Relaxed structures: I-4 Ni3P(101) on P42/mnm MgTa2O6(100)

2 cells of Ni3P(101) on 2 of MgTa2O6(100), with [010] along [001]; the film is strained by +3.7% and −4.4% in the plane and +0.5% along its normal. The learned potential PET-MAD placed the film on the substrate, for up to three pairs of terminations. DFT then relaxed up to 6 Å on each side of the interface, with the rest of the substrate held and the rest of the film rigid, and the same atoms of each slab alone.

The interface (16 Mg, 72 Ni, 96 O, 24 P and 32 Ta atoms), relaxed in r2SCAN+rVV10:
240
Lattice="0 9.1756 0 -9.4115 0 0 0 0 44.8" pbc="T T F"
O -6.583 2.908 6.905
O -1.877 2.908 6.905
O -6.588 6.266 6.902
O -1.882 6.266 6.902
O -6.279 0 7.038
O -1.573 0 7.038
Mg -7.057 4.588 7.88
Mg -2.352 4.588 7.88
Ta -6.952 1.528 8.01
Ta -2.246 1.528 8.01
Ta -6.952 7.645 8.008
Ta -2.247 7.645 8.008
O -8.205 9.173 8.625
O -3.499 9.173 8.625
O -8.175 2.949 8.864
O -3.469 2.949 8.864
O -8.171 6.227 8.869
O -3.465 6.227 8.869
O -5.72 1.589 9.419
O -1.014 1.589 9.419
O -5.719 7.586 9.417
O -1.013 7.586 9.417
O -5.669 4.588 9.451
O -0.963 4.588 9.451
Mg -9.374 -0.001 10.296
Mg -4.668 -0.001 10.296
Ta -9.398 3.071 10.327
Ta -4.692 3.071 10.327
Ta -9.397 6.106 10.328
Ta -4.691 6.106 10.328
O -8.511 4.588 11.216
O -3.806 4.588 11.216
O -8.469 1.605 11.26
O -3.764 1.605 11.26
O -8.471 7.571 11.262
O -3.765 7.571 11.262
O -6.128 2.977 11.735
O -1.422 2.977 11.735
O -6.129 6.199 11.735
O -1.423 6.199 11.735
O -6.168 0 11.784
O -1.462 0 11.784
Ta -7.059 1.539 12.68
Ta -2.353 1.539 12.68
Mg -7.059 4.588 12.68
Mg -2.353 4.588 12.68
Ta -7.059 7.637 12.68
Ta -2.353 7.637 12.68
O -7.955 0 13.577
O -3.25 0 13.577
O -8.009 2.984 13.63
O -3.303 2.984 13.63
O -8.009 6.192 13.63
O -3.303 6.192 13.63
O -5.656 1.604 14.083
O -0.95 1.604 14.083
O -5.603 4.588 14.136
O -0.897 4.588 14.136
O -5.656 7.571 14.083
O -0.95 7.571 14.083
Mg -4.706 0 15.033
Mg 0 0 15.033
Ta -4.706 3.049 15.033
Ta 0 3.049 15.033
Ta -4.706 6.127 15.033
Ta 0 6.127 15.033
O -8.515 4.588 15.93
O -3.809 4.588 15.93
O -8.461 1.604 15.983
O -3.756 1.604 15.983
O -8.461 7.571 15.983
O -3.756 7.571 15.983
O -6.108 2.984 16.436
O -1.403 2.984 16.436
O -6.108 6.192 16.436
O -1.403 6.192 16.436
O -6.162 0 16.489
O -1.456 0 16.489
Ta -7.059 1.539 17.386
Ta -2.353 1.539 17.386
Mg -7.059 4.588 17.386
Mg -2.353 4.588 17.386
Ta -7.059 7.637 17.386
Ta -2.353 7.637 17.386
O -7.955 0 18.283
O -3.25 0 18.283
O -8.009 2.984 18.336
O -3.303 2.984 18.336
O -8.009 6.192 18.336
O -3.303 6.192 18.336
O -5.656 1.604 18.789
O -0.95 1.604 18.789
O -5.603 4.588 18.842
O -0.897 4.588 18.842
O -5.656 7.571 18.789
O -0.95 7.571 18.789
Mg -4.706 0 19.739
Mg 0 0 19.739
Ta -4.706 3.049 19.739
Ta 0 3.049 19.739
Ta -4.706 6.127 19.739
Ta 0 6.127 19.739
O -8.457 1.582 20.623
O -8.511 4.589 20.617
O -3.801 4.594 20.64
O -8.441 7.563 20.65
O -3.725 1.629 20.695
O -3.748 7.558 20.697
O -6.113 0.014 21.228
O -6.108 2.979 21.154
O -1.362 2.98 21.198
O -6.089 6.187 21.159
O -1.407 6.198 21.178
O -1.419 9.175 21.257
Ta -7.002 7.695 22.031
Ta -2.305 1.518 22.096
Ta -7.169 1.599 22.121
Mg -7.061 4.598 22.106
Mg -2.301 4.599 22.141
Ta -2.371 7.639 22.131
O -8.14 2.982 22.937
O -8.083 6.2 22.924
O -8.05 9.149 22.87
O -3.317 0.024 22.952
O -3.353 3.045 22.984
O -3.373 6.238 23.13
O -5.807 1.706 23.557
O -1.061 7.482 23.553
O -5.829 7.589 23.614
O -1.139 1.596 23.662
O -5.761 4.725 23.703
O -1.064 4.504 23.801
Ta -4.657 3.153 24.298
Ta -9.283 5.986 24.338
Mg -4.787 0.16 24.389
Mg -0.008 9.006 24.398
Ta -4.678 6.24 24.547
Ta -9.369 2.893 24.659
O -8.225 4.483 25.027
O -8.417 1.337 25.104
O -3.965 4.635 25.421
O -3.926 7.864 25.38
O -4.157 1.85 25.493
O -8.849 7.375 25.508
Ni -7.896 4.111 26.877
Ni -5.268 7.437 26.864
Ni -2.744 8.314 26.872
Ni -8.075 1.401 26.964
Ni -0.689 2.918 27.023
P -1.34 5.03 27.126
Ni -3.463 5.573 27.085
P -6.154 0.452 27.223
Ni -9.076 6.503 27.251
P -1.947 1.153 27.372
Ni -4.194 1.5 27.378
P -6.744 5.88 27.4
Ni -7.388 8.035 28.04
Ni -2.769 3.406 28.077
Ni -5.341 4.245 28.123
Ni -0.551 8.777 28.097
P -3.729 7.294 28.53
P -8.421 2.805 28.555
Ni -1.703 6.66 28.645
Ni -6.372 2.115 28.673
Ni -0.565 4.414 29.141
Ni -5.224 8.955 29.127
Ni -2.792 0.135 29.183
Ni -7.512 4.781 29.207
Ni -0.968 1.942 29.341
Ni -5.68 6.544 29.313
Ni -8.333 0.601 29.577
Ni -3.663 5.166 29.616
Ni -8.867 6.93 29.733
Ni -4.165 2.309 29.763
P -2.364 3.523 30.219
P -7.06 8.133 30.218
Ni -5.741 3.871 30.679
Ni -3.437 7.46 30.749
Ni -1.034 8.459 30.672
Ni -8.134 2.886 30.761
P -4.147 0.497 31
Ni -6.245 1.165 30.951
P -8.872 5.108 31.004
Ni -1.561 5.755 30.964
P -0.13 1.198 31.347
Ni -2.32 1.581 31.381
P -4.853 5.793 31.364
Ni -7.034 6.185 31.371
Ni -0.818 3.492 31.853
Ni -5.518 8.072 31.856
Ni -3.414 4.192 31.993
Ni -8.117 8.786 31.986
P -6.576 2.773 32.411
P -1.87 7.361 32.411
Ni -4.535 2.127 32.551
Ni -9.241 6.715 32.551
Ni -8.111 4.407 32.999
Ni -3.405 8.995 32.999
Ni -0.952 0.143 33.099
Ni -5.657 4.731 33.099
Ni -8.518 1.978 33.191
Ni -3.812 6.566 33.191
Ni -6.492 0.622 33.495
Ni -1.786 5.21 33.495
Ni -2.297 2.395 33.691
Ni -7.003 6.983 33.691
P -0.503 3.569 34.088
P -5.209 8.156 34.088
Ni -6.252 2.882 34.627
Ni -3.919 3.849 34.616
Ni -1.546 7.47 34.627
Ni -8.625 8.437 34.616
Ni -4.409 1.238 34.84
Ni -9.115 5.825 34.84
P -2.316 0.524 34.877
P -7.022 5.112 34.877
P -7.699 1.189 35.243
Ni -0.465 1.569 35.208
P -2.993 5.777 35.243
Ni -5.171 6.157 35.208
Ni -8.37 3.511 35.627
Ni -3.664 8.099 35.627
Ni -1.538 4.223 35.879
Ni -6.243 8.811 35.879
Ni -2.647 2.155 36.377
Ni -7.353 6.743 36.377
P -4.734 2.8 36.54
P -0.029 7.388 36.54
Ni -8.553 0.17 36.95
Ni -6.306 4.477 36.866
Ni -3.848 4.758 36.95
Ni -1.6 9.065 36.866
Ni -6.761 2.015 37.028
Ni -2.056 6.603 37.028
Ni -4.547 0.658 37.247
Ni -9.253 5.246 37.247
Ni -0.305 2.373 37.403
Ni -5.011 6.96 37.403
P -8.056 3.595 37.932
P -3.35 8.182 37.932

The strained slab of I-4 Ni3P(101) alone (72 Ni and 24 P atoms), relaxed in r2SCAN+rVV10:
96
Lattice="0 9.1756 0 -9.4115 0 0 0 0 24" pbc="T T F"
Ni -7.426 3.803 6.504
Ni -2.72 8.391 6.504
P -6.085 0.419 6.648
Ni -0.519 2.942 6.56
P -1.379 5.007 6.648
Ni -5.225 7.529 6.56
Ni -8.145 1.07 6.754
Ni -3.439 5.658 6.753
P -1.932 1.233 6.889
P -6.638 5.821 6.889
Ni -4.17 1.428 7.053
Ni -8.876 6.016 7.053
Ni -2.731 3.398 7.522
Ni -7.437 7.986 7.522
Ni -5.223 4.217 7.63
Ni -0.517 8.804 7.629
Ni -6.324 2.109 8.149
P -8.392 2.767 8.074
Ni -1.619 6.696 8.15
P -3.686 7.355 8.074
Ni -0.543 4.38 8.7
Ni -5.249 8.968 8.699
Ni -2.779 0.183 8.774
Ni -7.485 4.771 8.774
Ni -0.936 1.92 8.87
Ni -5.641 6.508 8.871
Ni -8.298 0.571 9.185
Ni -3.592 5.159 9.185
Ni -4.13 2.373 9.319
Ni -8.836 6.962 9.32
P -2.314 3.515 9.739
P -7.019 8.103 9.739
Ni -5.728 3.889 10.214
Ni -1.023 8.477 10.214
Ni -8.115 2.871 10.291
Ni -3.409 7.459 10.291
P -4.13 0.518 10.544
Ni -6.217 1.197 10.487
P -8.836 5.106 10.544
Ni -1.512 5.785 10.487
P -0.11 1.203 10.908
Ni -2.294 1.598 10.933
P -4.815 5.791 10.908
Ni -7 6.186 10.933
Ni -0.786 3.507 11.398
Ni -5.492 8.095 11.398
Ni -3.371 4.189 11.527
Ni -8.077 8.777 11.527
P -6.546 2.778 11.954
P -1.84 7.366 11.954
Ni -4.505 2.132 12.095
Ni -9.211 6.72 12.095
Ni -8.081 4.412 12.542
Ni -3.376 9 12.542
Ni -0.922 0.149 12.642
Ni -5.628 4.736 12.642
Ni -8.488 1.983 12.735
Ni -3.783 6.571 12.735
Ni -6.462 0.627 13.038
Ni -1.757 5.215 13.038
Ni -2.267 2.4 13.235
Ni -6.973 6.988 13.235
P -0.473 3.574 13.632
P -5.179 8.162 13.632
Ni -6.222 2.887 14.17
Ni -3.889 3.854 14.159
Ni -1.517 7.475 14.17
Ni -8.595 8.442 14.159
P -2.287 0.53 14.42
Ni -4.379 1.243 14.383
P -6.992 5.118 14.42
Ni -9.085 5.831 14.383
P -7.669 1.194 14.786
Ni -0.435 1.574 14.751
P -2.963 5.782 14.786
Ni -5.141 6.162 14.751
Ni -8.34 3.516 15.171
Ni -3.634 8.104 15.171
Ni -1.508 4.228 15.422
Ni -6.213 8.816 15.422
Ni -2.618 2.161 15.921
Ni -7.324 6.748 15.921
P -4.705 2.805 16.083
P -9.41 7.393 16.083
Ni -6.276 4.482 16.409
Ni -1.57 9.07 16.409
Ni -8.524 0.175 16.493
Ni -3.818 4.763 16.493
Ni -6.732 2.021 16.571
Ni -2.026 6.608 16.571
Ni -4.518 0.664 16.79
Ni -9.223 5.251 16.79
Ni -0.276 2.378 16.946
Ni -4.981 6.966 16.946
P -8.026 3.6 17.475
P -3.32 8.188 17.475

The interface (16 Mg, 72 Ni, 96 O, 24 P and 32 Ta atoms), relaxed in r2SCAN+rVV10:
240
Lattice="0 9.1756 0 -9.4115 0 0 0 0 44.8" pbc="T T F"
O -6.583 2.908 7.101
O -1.877 2.908 7.101
O -6.588 6.266 7.097
O -1.882 6.266 7.097
O -6.279 0 7.234
O -1.573 0 7.234
Mg -7.057 4.588 8.076
Mg -2.352 4.588 8.076
Ta -6.952 1.528 8.205
Ta -2.246 1.528 8.205
Ta -6.952 7.645 8.203
Ta -2.247 7.645 8.203
O -8.205 9.173 8.821
O -3.499 9.173 8.821
O -8.175 2.949 9.06
O -3.469 2.949 9.06
O -8.171 6.227 9.064
O -3.465 6.227 9.064
O -5.72 1.589 9.614
O -1.014 1.589 9.614
O -5.669 4.588 9.647
O -0.963 4.588 9.647
O -5.719 7.586 9.612
O -1.013 7.586 9.612
Mg -9.374 -0.001 10.491
Mg -4.668 -0.001 10.491
Ta -9.398 3.071 10.523
Ta -4.692 3.071 10.523
Ta -9.397 6.106 10.524
Ta -4.691 6.106 10.524
O -8.511 4.588 11.412
O -3.806 4.588 11.412
O -8.469 1.605 11.456
O -3.764 1.605 11.456
O -8.471 7.571 11.457
O -3.765 7.571 11.457
O -6.128 2.977 11.931
O -1.422 2.977 11.931
O -6.129 6.199 11.93
O -1.423 6.199 11.93
O -6.168 0 11.979
O -1.462 0 11.979
Ta -7.059 1.539 12.876
Ta -2.353 1.539 12.876
Mg -7.059 4.588 12.876
Mg -2.353 4.588 12.876
Ta -7.059 7.637 12.876
Ta -2.353 7.637 12.876
O -7.955 0 13.772
O -3.25 0 13.772
O -8.009 2.984 13.826
O -3.303 2.984 13.826
O -8.009 6.192 13.826
O -3.303 6.192 13.826
O -5.656 1.604 14.278
O -0.95 1.604 14.278
O -5.603 4.588 14.332
O -0.897 4.588 14.332
O -5.656 7.571 14.278
O -0.95 7.571 14.278
Mg -4.706 0 15.229
Mg 0 0 15.229
Ta -4.706 3.049 15.229
Ta 0 3.049 15.229
Ta -4.706 6.127 15.229
Ta 0 6.127 15.229
O -8.515 4.588 16.125
O -3.809 4.588 16.125
O -8.461 1.604 16.179
O -3.756 1.604 16.179
O -8.461 7.571 16.179
O -3.756 7.571 16.179
O -6.108 2.984 16.631
O -1.403 2.984 16.631
O -6.108 6.192 16.631
O -1.403 6.192 16.631
O -6.162 0 16.685
O -1.456 0 16.685
Ta -7.059 1.539 17.581
Ta -2.353 1.539 17.581
Mg -7.059 4.588 17.581
Mg -2.353 4.588 17.581
Ta -7.059 7.637 17.581
Ta -2.353 7.637 17.581
O -7.955 0 18.478
O -3.25 0 18.478
O -8.009 2.984 18.532
O -3.303 2.984 18.532
O -8.009 6.192 18.532
O -3.303 6.192 18.532
O -5.656 1.604 18.984
O -0.95 1.604 18.984
O -5.603 4.588 19.038
O -0.897 4.588 19.038
O -5.656 7.571 18.984
O -0.95 7.571 18.984
Mg -4.706 0 19.934
Mg 0 0 19.934
Ta -4.706 3.049 19.934
Ta 0 3.049 19.934
Ta -4.706 6.127 19.934
Ta 0 6.127 19.934
O -8.521 4.589 20.842
O -8.459 1.603 20.883
O -3.757 1.635 20.89
O -3.827 4.585 20.854
O -8.476 7.558 20.908
O -3.773 7.572 20.852
O -6.122 6.178 21.347
O -1.446 6.153 21.289
O -6.152 0.02 21.401
O -1.457 0.019 21.359
O -6.119 3.002 21.368
O -1.396 3.015 21.359
Ta -2.327 7.64 22.241
Ta -6.996 7.687 22.237
Ta -7.112 1.607 22.34
Ta -2.316 1.552 22.283
Mg -7.073 4.607 22.319
Mg -2.348 4.599 22.356
O -3.262 0.018 23.107
O -3.362 6.241 23.218
O -7.945 9.17 23.188
O -3.291 2.949 23.329
O -8.084 2.957 23.261
O -7.986 6.208 23.301
O -0.956 7.47 23.551
O -0.982 1.527 23.701
O -5.657 1.688 23.723
O -5.702 7.602 23.691
O -1.044 4.581 23.943
O -5.729 4.707 23.918
Mg -4.76 0.071 24.379
Mg -0.052 9.058 24.51
Ta -4.745 3.273 24.584
Ta -9.326 5.983 24.591
Ta -4.524 6.375 24.778
Ta -9.39 2.837 24.876
O -8.431 4.424 25.477
O -3.724 4.76 25.524
O -3.764 7.904 25.451
O -8.534 1.35 25.615
O -0.019 7.499 25.759
O -5.349 2.596 26.214
P -1.811 2.513 26.616
P -6.345 6.972 26.706
Ni -3.788 1.88 26.984
Ni -8.436 6.714 27.094
Ni -0.155 4.271 27.173
Ni -4.774 8.64 27.24
Ni -2.71 4.459 27.327
Ni -7.297 8.951 27.399
Ni -9.282 1.686 27.487
Ni -4.552 6.22 27.741
Ni -1.97 0.354 27.781
Ni -6.644 4.931 27.847
Ni -6.133 2.037 27.86
Ni -1.315 6.565 27.975
P -7.895 3.233 28.341
P -3.076 7.75 28.36
Ni -2.077 2.569 28.909
Ni -4.478 3.555 28.906
Ni -9.171 8.212 28.887
Ni -6.77 7.125 29.006
P -5.996 0.161 29.07
P -1.343 4.708 29.073
Ni -3.943 0.811 29.171
Ni -8.671 5.41 29.169
P -0.635 0.915 29.467
Ni -7.826 1.274 29.503
P -5.366 5.431 29.578
Ni -3.123 5.805 29.613
Ni -9.386 3.129 30.03
Ni -4.641 7.724 30.035
Ni -2.045 8.436 30.145
Ni -6.803 3.826 30.153
P -3.613 2.438 30.583
P -8.345 7.061 30.583
Ni -5.648 1.764 30.724
Ni -0.944 6.34 30.751
Ni -2.076 4.044 31.149
Ni -6.768 8.666 31.117
Ni -1.647 1.623 31.345
Ni -4.519 4.397 31.298
Ni -9.212 9.028 31.268
Ni -6.38 6.233 31.392
Ni -3.675 0.255 31.682
Ni -8.395 4.84 31.686
Ni -7.905 2.049 31.859
Ni -3.191 6.646 31.89
P -0.305 3.237 32.294
P -5.01 7.824 32.294
Ni -6.284 3.57 32.735
Ni -1.578 8.157 32.735
Ni -3.904 2.536 32.802
Ni -8.61 7.123 32.802
Ni -5.794 0.826 33.016
Ni -1.088 5.414 33.016
P -7.883 0.185 33.051
P -3.177 4.773 33.051
P -2.477 0.881 33.409
Ni -0.301 1.277 33.445
P -7.182 5.469 33.409
Ni -5.007 5.865 33.445
Ni -1.823 3.143 33.938
Ni -6.529 7.731 33.938
Ni -8.632 3.856 34.046
Ni -3.926 8.444 34.046
P -5.468 2.452 34.458
P -0.763 7.04 34.458
Ni -7.505 1.802 34.647
Ni -2.799 6.389 34.647
Ni -3.938 4.053 34.995
Ni -8.644 8.641 34.995
Ni -6.362 4.407 35.133
Ni -1.656 8.994 35.133
Ni -3.54 1.606 35.198
Ni -8.246 6.194 35.198
Ni -5.587 0.304 35.547
Ni -0.881 4.892 35.547
Ni -0.289 2.004 35.84
Ni -4.995 6.592 35.84
P -2.146 3.192 36.14
P -6.851 7.78 36.14
Ni -8.177 3.707 36.531
Ni -3.471 8.295 36.531
Ni -5.91 2.516 36.635
Ni -1.204 7.104 36.635
Ni -7.707 0.769 36.873
Ni -3.001 5.357 36.873
P -0.395 0.089 37.029
P -5.101 4.677 37.029
Ni -2.193 1.226 37.255
Ni -6.899 5.814 37.255
P -4.416 0.925 37.412
P -9.122 5.513 37.412
Ni -3.746 3.055 37.544
Ni -8.452 7.643 37.544
Ni -1.012 3.816 37.765
Ni -5.717 8.404 37.765

The strained slab of I-4 Ni3P(101) alone (72 Ni and 24 P atoms), relaxed in r2SCAN+rVV10:
96
Lattice="0 9.1756 0 -9.4115 0 0 0 0 25.6" pbc="T T F"
P -1.666 2.53 7.255
P -6.372 7.117 7.255
Ni -3.701 2.051 7.668
Ni -8.407 6.638 7.668
Ni -0.178 4.127 7.914
Ni -4.884 8.715 7.914
Ni -2.662 4.39 8.058
Ni -7.368 8.977 8.058
Ni -9.286 1.649 8.182
Ni -4.58 6.237 8.182
Ni -1.955 0.341 8.331
Ni -6.661 4.929 8.331
Ni -5.998 1.926 8.526
Ni -1.293 6.514 8.526
P -7.797 3.137 8.746
P -3.091 7.725 8.746
Ni -4.511 3.578 9.408
Ni -9.217 8.166 9.408
Ni -2.051 2.538 9.567
Ni -6.757 7.125 9.567
P -6.014 0.146 9.747
Ni -3.936 0.85 9.748
P -1.309 4.734 9.747
Ni -8.642 5.438 9.748
P -0.672 0.862 10.073
Ni -7.851 1.255 10.136
P -5.378 5.449 10.073
Ni -3.146 5.843 10.136
Ni -9.348 3.147 10.593
Ni -6.825 3.8 10.638
Ni -4.643 7.735 10.593
Ni -2.12 8.388 10.638
P -3.64 2.473 11.149
P -8.346 7.06 11.149
Ni -5.661 1.77 11.329
Ni -0.955 6.358 11.329
Ni -2.089 4.05 11.736
Ni -6.795 8.637 11.736
Ni -4.54 4.406 11.823
Ni -9.245 8.994 11.824
Ni -1.662 1.622 11.939
Ni -6.368 6.21 11.939
Ni -3.684 0.244 12.242
Ni -8.39 4.832 12.242
Ni -7.915 2.052 12.448
Ni -3.21 6.64 12.448
P -0.312 3.231 12.858
P -5.018 7.819 12.858
Ni -6.292 3.564 13.299
Ni -1.586 8.152 13.299
Ni -3.912 2.53 13.367
Ni -8.618 7.118 13.367
P -7.891 0.18 13.616
Ni -5.802 0.82 13.58
P -3.185 4.767 13.616
Ni -1.096 5.408 13.58
P -2.485 0.875 13.974
Ni -0.309 1.272 14.01
P -7.19 5.463 13.974
Ni -5.014 5.859 14.01
Ni -1.831 3.137 14.502
Ni -6.537 7.725 14.502
Ni -8.64 3.851 14.611
Ni -3.934 8.438 14.611
P -5.476 2.447 15.022
P -0.77 7.035 15.022
Ni -7.513 1.796 15.212
Ni -2.807 6.384 15.212
Ni -3.946 4.047 15.559
Ni -8.652 8.635 15.559
Ni -6.37 4.401 15.697
Ni -1.664 8.989 15.697
Ni -3.548 1.6 15.763
Ni -8.254 6.188 15.763
Ni -5.595 0.298 16.112
Ni -0.889 4.886 16.112
Ni -0.297 1.999 16.404
Ni -5.002 6.586 16.404
P -2.154 3.187 16.704
P -6.859 7.774 16.704
Ni -8.185 3.701 17.096
Ni -3.479 8.289 17.096
Ni -5.918 2.51 17.199
Ni -1.212 7.098 17.199
Ni -7.715 0.764 17.437
Ni -3.009 5.351 17.437
P -0.403 0.084 17.594
P -5.109 4.672 17.594
Ni -2.201 1.22 17.82
Ni -6.906 5.808 17.82
P -4.424 0.919 17.976
P -9.13 5.507 17.976
Ni -3.754 3.05 18.109
Ni -8.46 7.637 18.109
Ni -1.02 3.81 18.329
Ni -5.725 8.398 18.329

The interface (16 Mg, 72 Ni, 96 O, 24 P and 32 Ta atoms), relaxed in r2SCAN+rVV10:
240
Lattice="0 9.1756 0 -9.4115 0 0 0 0 44.8" pbc="T T F"
O -6.583 2.908 7.057
O -1.877 2.908 7.057
O -6.588 6.266 7.053
O -1.882 6.266 7.053
O -6.279 0 7.19
O -1.573 0 7.19
Mg -7.057 4.588 8.032
Mg -2.352 4.588 8.032
Ta -6.952 1.528 8.162
Ta -2.246 1.528 8.162
Ta -6.952 7.645 8.16
Ta -2.247 7.645 8.16
O -8.205 9.173 8.777
O -3.499 9.173 8.777
O -8.175 2.949 9.016
O -3.469 2.949 9.016
O -8.171 6.227 9.021
O -3.465 6.227 9.021
O -5.72 1.589 9.571
O -1.014 1.589 9.571
O -5.669 4.588 9.603
O -0.963 4.588 9.603
O -5.719 7.586 9.569
O -1.013 7.586 9.569
Mg -9.374 -0.001 10.447
Mg -4.668 -0.001 10.447
Ta -9.398 3.071 10.479
Ta -4.692 3.071 10.479
Ta -9.397 6.106 10.48
Ta -4.691 6.106 10.48
O -8.469 1.605 11.412
O -3.764 1.605 11.412
O -8.511 4.588 11.368
O -3.806 4.588 11.368
O -8.471 7.571 11.414
O -3.765 7.571 11.414
O -6.168 0 11.936
O -1.462 0 11.936
O -6.128 2.977 11.887
O -1.422 2.977 11.887
O -6.129 6.199 11.887
O -1.423 6.199 11.887
Ta -7.059 1.539 12.832
Ta -2.353 1.539 12.832
Mg -7.059 4.588 12.832
Mg -2.353 4.588 12.832
Ta -7.059 7.637 12.832
Ta -2.353 7.637 12.832
O -7.955 0 13.729
O -3.25 0 13.729
O -8.009 2.984 13.783
O -3.303 2.984 13.783
O -8.009 6.192 13.783
O -3.303 6.192 13.783
O -5.656 1.604 14.235
O -0.95 1.604 14.235
O -5.656 7.571 14.235
O -0.95 7.571 14.235
O -5.603 4.588 14.288
O -0.897 4.588 14.288
Mg -4.706 0 15.185
Mg 0 0 15.185
Ta -4.706 3.049 15.185
Ta 0 3.049 15.185
Ta -4.706 6.127 15.185
Ta 0 6.127 15.185
O -8.461 1.604 16.135
O -3.756 1.604 16.135
O -8.515 4.588 16.082
O -3.809 4.588 16.082
O -8.461 7.571 16.135
O -3.756 7.571 16.135
O -6.162 0 16.641
O -1.456 0 16.641
O -6.108 2.984 16.588
O -1.403 2.984 16.588
O -6.108 6.192 16.588
O -1.403 6.192 16.588
Ta -7.059 1.539 17.538
Ta -2.353 1.539 17.538
Mg -7.059 4.588 17.538
Mg -2.353 4.588 17.538
Ta -7.059 7.637 17.538
Ta -2.353 7.637 17.538
O -7.955 0 18.435
O -3.25 0 18.435
O -8.009 2.984 18.488
O -3.303 2.984 18.488
O -8.009 6.192 18.488
O -3.303 6.192 18.488
O -5.656 1.604 18.941
O -0.95 1.604 18.941
O -5.656 7.571 18.941
O -0.95 7.571 18.941
O -5.603 4.588 18.994
O -0.897 4.588 18.994
Mg -4.706 0 19.891
Mg 0 0 19.891
Ta -4.706 3.049 19.891
Ta 0 3.049 19.891
Ta -4.706 6.127 19.891
Ta 0 6.127 19.891
O -8.427 1.628 20.823
O -3.762 1.597 20.808
O -8.504 4.595 20.778
O -3.794 4.592 20.752
O -8.445 7.578 20.818
O -3.723 7.577 20.798
O -6.087 2.999 21.328
O -1.402 2.974 21.331
O -6.089 6.217 21.346
O -1.36 6.204 21.326
O -1.398 0.027 21.393
O -6.126 9.159 21.4
Ta -6.992 1.511 22.219
Mg -2.337 4.604 22.248
Ta -2.285 7.74 22.158
Mg -7.034 4.598 22.268
Ta -7.119 7.631 22.281
Ta -2.505 1.673 22.361
O -3.389 6.16 23.003
O -8.037 0.029 23.084
O -8.089 3.012 23.099
O -3.475 3.036 23.139
O -3.332 9.17 23.054
O -8.135 6.207 23.17
O -5.85 1.637 23.777
O -1.102 1.689 23.764
O -5.818 7.541 23.76
O -1.15 7.553 23.785
O -5.806 4.567 23.908
O -1.069 4.633 23.884
Ta -4.617 6.048 24.358
Mg -0.092 0.105 24.523
Ta -9.322 3.165 24.461
Mg -4.672 9.104 24.576
Ta -9.353 6.24 24.704
Ta -4.837 2.941 24.974
O -3.775 1.535 25.332
O -3.75 4.568 25.347
O -8.449 4.646 25.371
O -3.941 7.425 25.481
O -8.565 7.762 25.458
O -8.828 1.768 25.697
Ni -7.071 2.411 26.581
Ni -2.564 7.129 26.744
Ni -7.525 8.622 26.858
Ni -2.989 4.386 27.077
P -1.114 5.568 27.202
P -5.866 0.818 27.304
Ni -9.175 1.274 27.633
Ni -2.06 0.274 27.828
Ni -5.025 2.982 27.813
Ni -6.753 4.757 27.784
Ni -4.604 5.955 27.859
Ni -0.267 7.613 27.903
P -2.844 2.396 27.984
P -7.445 6.859 28.041
P -8.261 3.23 28.325
Ni -1.026 3.568 28.301
P -3.571 7.863 28.466
Ni -5.75 8.132 28.495
Ni -4.224 0.848 28.833
Ni -8.915 5.416 28.833
Ni -2.178 6.175 29.035
Ni -6.906 1.54 29.055
P -0.539 0.116 29.347
P -5.282 4.635 29.408
Ni -3.252 4.013 29.562
Ni -7.957 8.558 29.564
Ni -2.116 1.762 30.012
Ni -9.117 2.112 30.051
Ni -6.795 6.274 30.088
Ni -7.26 3.878 30.241
Ni -4.372 6.724 30.193
Ni -2.493 8.537 30.289
Ni -5.22 2.535 30.506
Ni -0.498 7.107 30.517
Ni -0.993 4.323 30.689
Ni -5.725 8.982 30.785
P -3.889 0.939 31.132
P -8.616 5.492 31.13
Ni -0.304 0.231 31.617
Ni -7.385 1.304 31.587
Ni -2.605 5.842 31.589
Ni -5.001 4.813 31.656
P -1.007 2.463 31.892
Ni -3.107 3.115 31.856
P -5.727 7.069 31.926
Ni -7.828 7.704 31.863
P -6.415 3.155 32.268
Ni -8.594 3.566 32.303
P -1.702 7.74 32.265
Ni -3.888 8.154 32.303
Ni -2.369 0.857 32.792
Ni -7.075 5.445 32.792
Ni -4.995 1.547 32.901
Ni -0.289 6.135 32.901
P -8.146 0.149 33.299
P -3.44 4.737 33.299
Ni -1.408 4.065 33.485
Ni -6.114 8.653 33.485
Ni -0.278 1.77 33.906
Ni -4.984 6.358 33.906
Ni -7.25 2.117 34.012
Ni -2.544 6.705 34.012
Ni -5.38 3.914 34.089
Ni -0.674 8.502 34.089
Ni -3.354 2.542 34.396
Ni -8.059 7.13 34.396
Ni -8.565 4.33 34.618
Ni -3.86 8.918 34.618
P -2.031 0.912 35.046
P -6.736 5.5 35.046
Ni -7.818 0.222 35.46
Ni -5.491 1.247 35.464
Ni -3.113 4.809 35.46
Ni -0.785 5.835 35.464
P -8.617 2.446 35.81
Ni -1.313 3.1 35.829
P -3.912 7.034 35.81
Ni -6.019 7.688 35.829
P -4.574 3.177 36.131
P -9.28 7.765 36.131
Ni -6.74 3.538 36.176
Ni -2.034 8.125 36.176
Ni -0.484 0.796 36.598
Ni -5.19 5.384 36.598
Ni -3.125 1.53 36.745
Ni -7.831 6.117 36.745
Ni -8.935 4.082 37.22
Ni -4.229 8.669 37.22
P -6.229 0.169 37.339
P -1.523 4.757 37.339
Ni -7.731 1.696 37.574
Ni -3.026 6.284 37.574
Ni -3.377 3.79 37.746
Ni -8.083 8.378 37.746
Ni -5.294 2.07 37.803
Ni -0.588 6.658 37.803
